Relaxed structures: amorphous Si50La26Zr16B8 oxide

A learned potential made each cell by melting and quenching, and DFT then relaxed it at 0 K.

A cell of the glass, with its volume free (B3La9O66Si18Zr6), relaxed in r2SCAN+rVV10:
102
Lattice="11.1103 0 0 0 11.1103 0 0 0 11.1103" pbc="T T T"
O 10.418 7.798 0.213
O 10.863 5.175 0.257
Si 0.918 7.545 0.333
O 6.89 2.162 0.494
O 1.62 8.974 0.541
O 7.921 4.779 0.579
O 6.644 10.131 0.614
O 9.079 11.066 0.555
O 3.969 2.318 0.669
O 4.104 9.944 0.706
Si 5.442 9.045 0.804
Si 10.37 0.818 1.007
O 1.855 3.814 1.024
O 8.023 7.271 1.24
Zr 5.999 6.174 1.395
O 5.628 4.089 1.543
Si 0.846 4.972 1.492
O 4.021 6.314 1.584
O 1.192 6.636 1.716
O 0.404 11.044 1.699
Si 6.654 2.865 1.944
O 9.94 1.851 2.173
Si 4.055 2.144 2.29
O 5.458 8.407 2.315
La 9.035 5.334 2.561
O 3.183 0.855 2.678
O 5.591 1.818 2.748
O 0.094 4.423 2.771
O 7.745 3.22 3.089
La 0.537 9.053 3.138
O 2.836 9.122 3.05
La 1.08 1.963 3.186
O 3.367 3.295 3.249
O 6.703 5.917 3.278
Zr 3.584 7.315 3.285
La 4.629 10.495 3.82
O 9.836 7.403 3.896
La 8.847 1.287 4.188
O 10.95 11.108 4.327
O 3.979 5.556 4.428
O 1.829 7.083 4.395
O 6.971 11.062 4.62
Si 3.278 4.116 4.679
O 10.618 2.595 4.935
O 1.653 4.123 4.944
O 9.993 5.067 5.007
O 4.607 8.166 5.035
O 2.062 1.046 5.321
Si 9.696 6.68 5.334
Si 0.068 4.001 5.421
La 6.149 5.295 5.357
O 1.418 9.487 5.408
Si 0.933 11.04 5.568
B 6.439 0.665 5.675
O 5.101 0.668 5.849
O 4.212 3.513 5.839
O 8.191 6.678 5.977
Zr 1.626 7.595 6.261
O 7.353 1.495 6.4
O 10.842 7.065 6.4
Si 4.891 8.176 6.636
O 0.139 0.08 6.958
O 0.16 4.053 7.029
O 5.968 9.242 7.115
O 5.403 6.697 7.207
La 3.541 1.663 7.355
O 3.41 8.262 7.414
O 2.052 5.91 7.564
O 9.667 9.226 7.575
O 2.983 10.669 7.76
La 7.808 8.148 7.859
O 1.22 8.966 8.038
Si 11.004 9.953 7.999
Si 0.774 5.055 8.095
B 2.677 9.454 8.242
Zr 7.688 1.829 8.398
O 9.683 1.879 8.539
O 1.315 1.877 8.744
O 5.699 1.994 8.861
O 10.765 5.887 8.969
O 7.707 3.844 9.088
Si 10.996 1.294 9.237
O 7.625 0.096 9.387
La 3.86 6.63 9.389
O 10.919 10.768 9.4
O 3.607 3.445 9.49
O 1.153 4.315 9.555
O 3.079 9.105 9.606
O 8.308 6.506 9.814
Si 7.592 5.044 10.145
B 0.375 5.431 10.12
O 5.901 5.252 10.217
O 8.386 8.949 10.239
O 1.538 6.584 10.315
Zr 2.161 2.532 10.546
Zr 5.389 3.128 10.466
O 2.363 0.435 10.717
Si 7.907 10.446 10.763
O 10.999 1.744 10.866
O 5.504 7.792 10.872
Si 8.82 7.587 11.012
Si 2.737 10.023 10.952

A cell of the glass, with its volume free (B3La9O64Si18Zr5), relaxed in r2SCAN+rVV10:
99
Lattice="10.9628 0 0 0 10.9628 0 0 0 10.9628" pbc="T T T"
O 4.187 8.847 0.323
O 7.97 2.129 0.436
O 10.779 6.16 0.422
O 4.202 0.496 0.611
Zr 3.688 2.769 0.706
O 2.481 4.336 0.746
O 5.205 4.354 0.762
Zr 0.863 0.53 0.979
Si 9.368 5.561 0.977
Si 8.066 9.996 0.957
O 6.583 10.617 1.008
O 9.279 0.105 1.286
O 8.409 6.825 1.281
O 4.062 6.636 1.683
Si 8.532 1.536 1.828
Si 4.065 8.247 1.797
Si 4.979 5.31 2.038
O 2.127 1.677 2.185
O 8.163 8.957 2.165
O 0.764 10.076 2.333
O 4.838 2.171 2.373
O 9.843 4.889 2.38
B 8.385 7.602 2.413
B 1.185 8.782 2.418
La 1.512 5.628 2.534
O 0.474 7.68 2.451
O 2.639 8.661 2.498
Zr 5.48 0.418 2.642
O 9.713 2.331 2.626
O 6.291 5.776 2.779
O 5.051 8.913 2.928
O 7.483 1.011 2.98
O 3.918 4.556 3.087
Si 9.893 3.702 3.539
Si 2.589 1.23 3.685
O 8.473 7.289 3.699
O 3.634 10.957 3.695
O 0.456 3.84 4.062
Si 4.202 3.767 4.501
O 2.519 6.935 4.502
O 1.244 0.927 4.561
O 3.225 2.452 4.573
Zr 3.566 8.846 4.59
O 10.267 9.979 4.646
O 8.744 3.845 4.675
La 8.132 9.803 4.681
La 7.063 5.906 4.846
O 5.741 3.666 4.874
O 6.132 0.344 5.164
O 1.817 9.419 5.233
Si 0.655 10.499 5.263
O 3.34 4.683 5.574
O 4.74 7.097 5.575
Si 3.302 6.301 5.781
O 7.229 8.123 6.051
La 7.4 2.525 6.309
La 1.154 2.984 6.289
O 4.281 9.784 6.265
O 8.735 0.528 6.417
Si 5.419 10.89 6.585
O 8.989 6.44 6.728
O 0.409 0.134 6.782
O 0.279 4.904 6.969
O 4.967 1.39 7.281
O 2.839 6.7 7.263
Si 9.97 0.664 7.44
Si 8.002 7.608 7.36
O 5.645 3.853 7.613
Si 9.954 5.504 7.696
O 6.378 10.267 7.728
O 10.211 2.223 7.767
O 2.961 3.165 7.789
O 9.009 8.718 7.97
Si 4.494 2.789 8.051
O 8.835 4.453 8.245
La 4.704 8.063 8.184
O 6.963 7.036 8.447
O 7.607 2.174 8.735
O 10.525 6.49 8.867
O 9.803 10.927 8.922
La 2.391 5.269 9.205
O 4.132 10.249 9.211
Si 9.378 9.431 9.345
O 4.539 6.116 9.399
O 0.451 3.72 9.633
La 6.393 4.937 9.611
La 6.219 0.593 9.716
O 4.701 2.632 9.701
Zr 9.204 2.932 9.669
O 1.782 7.271 10.148
Si 0.206 7.211 10.177
B 0.812 2.619 10.299
O 10.457 8.678 10.272
O 8.088 9.57 10.344
O 2 2.004 10.563
Si 3.526 10.244 10.688
O 10.67 1.881 10.822
O 1.923 10.273 10.849
O 8.671 4.61 10.866

A cell of the glass, with its volume free (B3La9O64Si17Zr6), relaxed in r2SCAN+rVV10:
99
Lattice="11.2536 0 0 0 11.2536 0 0 0 11.2536" pbc="T T T"
O 1.646 3.488 0.04
Si 9.414 3.121 0.346
O 2.139 6.248 0.295
O 11.251 9.657 0.799
O 3.585 1.757 0.956
O 8.466 4.221 1.079
Si 2.601 2.992 1.229
O 8.624 9.03 1.196
La 9.176 0.101 1.383
O 10.36 2.492 1.482
Zr 10.128 8.012 1.482
La 5.925 2.676 1.634
O 3.463 4.335 1.747
Si 2.671 5.814 1.749
O 2.657 9.013 1.743
O 7.486 1.288 2.069
La 2.116 0.035 2.231
O 3.853 6.773 2.316
O 1.738 2.562 2.552
Si 8.709 4.862 2.566
O 9.48 6.294 2.566
O 1.483 5.737 2.825
O 0.015 0.531 2.879
Si 3.42 8.233 2.936
O 7.126 4.975 3.016
O 4.799 9.088 3.104
Zr 11.136 2.466 3.416
O 10.658 8.722 3.461
O 9.641 3.99 3.564
O 6.784 7.492 3.877
O 4.42 2.281 3.989
O 6.928 10.192 4.027
Si 6.017 8.889 4.118
O 9.38 10.677 4.151
Si 6.635 5.909 4.279
O 2.624 8.106 4.317
B 10.491 9.809 4.252
La 3.309 4.322 4.447
O 2.936 0.042 4.498
La 11.028 6.047 4.539
O 0.848 3.897 4.627
O 5.201 5.506 4.79
Si 8.002 10.912 5
Si 3.754 1.31 5.129
O 7.857 5.662 5.346
O 0.129 10.086 5.31
O 0.029 1.579 5.521
O 7.563 1.088 5.563
O 5.389 8.861 5.642
O 2.761 2.382 5.951
O 9.771 7.291 6.235
La 2.749 9.381 6.208
Si 0.208 0.157 6.305
O 4.756 0.692 6.255
O 8.184 10.001 6.365
Zr 0.953 3.225 6.588
O 10.513 4.491 6.552
Si 8.399 6.533 6.587
O 2.211 4.987 6.655
O 1.379 7.499 7.135
O 7.289 7.551 7.142
Si 5.937 8.383 7.103
O 1.584 11.226 7.11
Zr 6.417 1.255 7.321
O 10.24 0.066 7.407
B 9.443 4.336 7.402
O 4.75 7.393 7.55
O 9.063 3.12 7.831
O 8.758 5.498 7.817
Si 1.901 6.111 7.763
Si 8.833 10.49 7.778
O 6.127 3 8
O 5.99 9.723 8.021
O 0.519 2.307 8.347
O 8.092 0.54 8.425
La 10.503 7.636 8.627
B 4.92 10.436 8.591
O 0.672 5.529 8.716
O 3.655 9.933 8.674
O 9.068 9.298 8.774
O 5.18 0.478 8.914
O 2.999 6.359 8.938
O 5.418 5.222 8.984
Si 4.633 6.59 8.988
La 2.713 1.176 9.111
Zr 9.863 1.78 9.064
O 3.714 3.134 9.054
Si 5.252 3.612 9.271
O 0.769 9.126 9.584
O 10.706 0.248 10.233
O 4.884 7.583 10.203
O 10.293 3.769 10.388
Si 0.472 10.328 10.643
O 5.827 3.25 10.72
Zr 0.581 5.114 10.651
La 2.926 8.532 10.678
O 8.692 1.917 10.802
O 1.959 10.968 10.949
O 10.675 6.726 11.07

A cell of the glass, with its volume free (B2La10O66Si18Zr6), relaxed in r2SCAN+rVV10:
102
Lattice="11.2024 0 0 0 11.2024 0 0 0 11.2024" pbc="T T T"
O 6.384 7.209 0.002
O 5.16 9.601 0.26
La 6.739 0.313 0.379
B 5.554 3.376 0.548
O 2.314 8.687 0.548
O 10.72 4.286 0.633
Si 2.472 7.115 0.935
Si 0.464 3.074 1.019
Zr 3.434 10.363 1.196
O 2.831 1.155 1.303
O 3.921 6.6 1.485
O 10.802 1.666 1.579
Zr 5.714 8.12 1.721
La 9.338 6.097 1.832
O 7.305 9.52 1.827
O 5.909 3.387 1.914
O 8.076 2.013 2.039
O 1.338 6.564 1.979
O 5.174 0.331 2.201
O 1.468 3.209 2.307
Si 9.494 1.39 2.531
O 7.054 6.64 2.523
O 4.072 8.938 2.518
O 9.453 10.979 2.654
O 9.62 8.406 2.828
Si 8.543 9.578 2.833
La 3.707 4.584 2.851
Si 7.111 3.001 2.993
O 2.205 10.571 3.019
Zr 2.024 1.33 3.157
O 7.991 4.191 3.559
Si 0.967 6.51 3.604
Si 5.148 0.908 3.716
O 10.74 5.781 3.764
O 3.787 1.851 3.854
O 9.818 2.11 3.946
O 6.397 1.947 4.02
O 5.367 5.335 4.117
Si 6.501 6.474 4.078
O 0.994 8.039 4.165
O 5.764 7.971 4.16
O 2.212 5.697 4.283
O 8.099 9.798 4.395
La 3.197 8.918 4.546
O 0.667 0.743 4.721
O 5.13 10.83 4.717
La 10.65 9.647 4.855
O 7.742 6.496 5.149
Si 10.85 1.9 5.224
O 0.287 3.311 5.594
La 9.404 4.762 5.583
Zr 6.482 9.459 5.587
O 3.553 3.26 6.25
O 9.408 8.017 6.261
O 9.852 1.269 6.351
O 4.608 8.907 6.481
La 1.975 4.886 6.641
B 8.119 7.117 6.559
O 11.176 6.174 6.822
O 2.546 7.334 6.796
O 0.462 9.026 6.889
O 4.901 6.244 6.977
O 7.084 7.991 6.952
O 5.419 1.353 7.1
O 7.1 10.574 7.111
Si 10.751 7.701 7.161
Si 4.034 7.609 7.285
Si 4.449 2.62 7.399
O 8.556 6.06 7.385
Si 9.459 1.9 7.831
O 9.649 3.497 7.796
Si 6.615 0.656 7.95
O 5.572 3.746 7.879
O 7.901 1.617 8.174
Si 5.162 5.246 8.229
O 3.475 2.219 8.652
O 10.472 1.142 8.838
O 10.597 7.717 8.814
O 4.078 8.078 8.846
O 3.669 5.199 8.904
O 1.167 4.705 9.036
O 6.317 5.953 9.102
La 6.398 8.78 9.174
La 1.973 8.982 9.338
O 6.099 0.04 9.355
La 10.022 5.232 9.357
O 8.497 9.063 9.939
Si 2.437 5.017 9.974
Si 9.954 8.486 10.183
O 2.655 11.004 10.341
O 11.046 9.71 10.424
Zr 3.036 1.882 10.539
O 2.156 6.496 10.642
Zr 10.749 0.537 10.665
Si 6.674 5.709 10.685
O 0.939 2.196 10.881
O 8.161 5.19 10.935
O 2.81 3.95 11.127
O 5.585 4.59 11.144
O 8.967 0.614 11.169
O 5.093 2.254 11.157
O 10.098 7.242 11.177

A cell of the glass, with its volume free (B3La9O66Si18Zr6), relaxed in r2SCAN+rVV10:
102
Lattice="11.2706 0 0 0 11.2706 0 0 0 11.2706" pbc="T T T"
Si 1.394 2.346 0.106
Si 6.153 2.934 0.282
La 8.394 9.939 0.347
O 7.747 3.18 0.447
O 5.616 10.523 0.478
O 3.859 6.98 0.61
O 5.4 4.299 0.803
O 10.444 8.613 0.803
O 9.669 6.049 1.03
O 8.928 0.88 1.053
O 10.257 3.304 1.061
O 5.641 1.785 1.393
La 7.243 5.836 1.404
O 1.633 1.987 1.668
Si 5.473 0.216 1.758
Si 10.006 7.442 1.829
Si 3.762 7.254 2.189
O 4.024 0.13 2.524
Zr 9.241 2.277 2.482
O 8.59 7.799 2.53
O 3.715 8.823 2.55
O 2.446 6.475 2.707
O 6.679 11.001 2.735
O 5.151 6.629 2.755
O 11.134 6.96 2.916
B 1.165 1.957 2.957
O 11.091 1.868 3.266
O 8.142 3.838 3.296
Si 3.326 10.164 3.355
O 1.71 10.273 3.479
Si 1.216 6.643 3.744
La 4.251 2.695 3.926
O 8.563 1.116 4.022
O 2.043 1.986 3.995
Si 7.159 0.375 4.21
O 10.496 9.452 4.207
O 6.104 4.918 4.35
Si 5.509 6.474 4.396
Si 0.758 9.426 4.53
O 1.113 5.291 4.593
O 5.947 1.31 4.732
O 1.447 7.939 4.719
Si 7.646 4.399 4.752
O 6.61 7.539 4.753
O 3.96 10.194 4.826
La 8.826 7.912 4.991
O 8.615 5.592 5.243
O 4.121 6.513 5.164
O 7.457 10.332 5.153
La 0.115 1.312 5.686
O 3.866 3.2 5.977
O 10.961 3.537 6.038
O 0.976 10.176 5.991
O 7.503 3.438 6.053
Si 0.647 4.848 6.117
Si 4.174 10.343 6.423
Si 7.103 10.049 6.723
O 11.043 5.971 6.839
O 5.555 9.653 6.827
O 2.071 4.549 6.932
O 4.043 0.564 6.96
O 1.869 2.096 7.037
B 2.801 3.214 6.981
O 3.08 9.317 7.142
O 9.895 0.539 7.207
La 3.369 6.759 7.236
O 8.024 8.825 7.195
O 7.295 0.191 7.544
La 5.831 2.477 7.485
La 9.254 4.498 7.505
Si 1.501 9.722 7.479
O 5.273 4.904 8.073
O 0.838 8.427 8.109
Si 8.707 0.743 8.226
B 6.117 5.953 8.193
O 5.627 7.237 8.199
O 3.521 3.044 8.299
O 7.504 5.879 8.427
O 1.431 10.974 8.464
O 8.363 2.312 8.589
Zr 2.852 1.1 8.704
Zr 7.508 7.9 9.147
O 4.494 0.108 9.452
O 3.055 6.548 9.544
O 9.295 8.696 9.691
O 6.666 9.711 9.653
O 8.962 0.226 9.767
O 9.892 3.994 9.781
O 5.664 2.702 10.045
O 11.258 6.404 9.95
Zr 0 8.277 10.004
O 4.225 8.882 10.141
La 3.786 4.347 10.222
Si 5.198 10.158 10.17
O 0.122 1.711 10.61
O 2.745 1.921 10.59
Zr 9.375 2.132 10.629
Si 3.169 7.765 10.608
O 1.787 8.47 10.987
O 7.237 7.388 11.075
Zr 10.904 4.871 11.17
O 1.503 4.011 11.252

A cell of the glass, with its volume free (B3La9O64Si18Zr5), relaxed in r2SCAN+rVV10:
99
Lattice="11.0363 0 0 0 11.0363 0 0 0 11.0363" pbc="T T T"
O 4.226 9.308 0.234
Si 9.076 9.825 0.18
Si 8.03 4.516 0.385
Zr 1.878 2.651 0.511
O 1.449 4.695 0.528
O 8.129 2.918 0.667
O 2.341 0.681 0.928
Si 2.134 6.124 0.896
Zr 6.058 8.427 0.921
O 5.247 0.802 1.016
O 0.986 7.318 0.995
O 5.527 6.427 1.222
O 3.8 3.13 1.315
La 9.895 1.586 1.618
O 9.26 10.344 1.679
O 8.046 5.329 1.804
Zr 3.514 10.43 1.912
Si 4.601 1.906 1.992
O 7.743 7.927 2.122
O 0.979 2.619 2.341
O 2.628 5.909 2.435
O 5.375 9.391 2.566
Si 8.49 6.598 2.717
O 5.772 2.662 2.862
La 4.67 4.977 3.004
O 10.043 6.523 3.016
O 3.778 1.029 3.113
La 0.543 4.866 3.322
O 9.565 3.415 3.413
O 2.371 9.74 3.437
O 10.228 0.71 3.747
O 7.494 0.97 3.916
La 7.08 9.222 4.148
O 7.744 6.685 4.236
Si 6.4 2.153 4.278
La 1.427 1.432 4.381
O 3.416 3.423 4.585
Si 8.99 0.738 4.746
O 7.177 3.49 4.724
O 0.606 8.322 4.702
Si 2.172 8.79 4.729
Si 8.814 3.487 4.822
O 5.227 5.976 4.84
O 3.212 7.578 4.875
B 10.994 7.315 5.33
O 5.286 1.744 5.387
O 0.71 3.68 5.485
O 9.108 4.878 5.567
O 0.641 6.162 5.615
O 8.567 10.48 5.592
O 9.089 2.092 5.688
Si 8.42 6.337 5.694
Si 4.582 7.152 5.688
O 5.588 8.478 5.728
O 9.691 7.427 5.774
Si 3.991 2.686 5.873
O 0.266 0.228 6.075
O 2.341 9.668 6.105
O 2.727 1.757 6.534
Si 0.696 4.822 6.651
O 7.643 6.657 7.035
Si 1.073 10.188 6.98
O 4.479 3.472 7.185
O 4.354 6.751 7.24
O 2.013 5.094 7.552
O 0.035 9.152 7.614
La 9.415 0.079 7.824
O 10.501 4.934 7.75
Si 1.754 1.701 7.918
O 0.293 2.344 7.916
La 6.148 8.45 8.117
O 1.576 0.113 8.22
O 8.33 9.145 8.292
La 9.704 7.331 8.412
Si 4.095 3.272 8.746
O 5.904 10.896 8.735
O 8.562 2.251 8.802
Zr 3.014 6.368 8.793
O 3.572 8.488 8.831
B 4.813 0.571 9.076
O 2.608 2.547 9.058
O 5.045 1.989 9.231
Zr 10.06 3.427 9.172
O 4.094 4.682 9.447
O 0.932 7.164 9.385
O 3.651 0.04 9.504
Si 3.239 9.555 9.963
O 6.13 7.111 10.141
O 9.287 0.126 10.294
O 9.157 4.961 10.336
La 7.106 1.207 10.423
O 1.721 9.433 10.562
O 0.034 2.495 10.696
Si 0.718 8.149 10.669
O 10.151 8.64 10.685
O 6.531 4.798 10.808
O 3.172 6.633 10.828
B 5.975 6.044 10.994
O 7.462 9.506 10.973
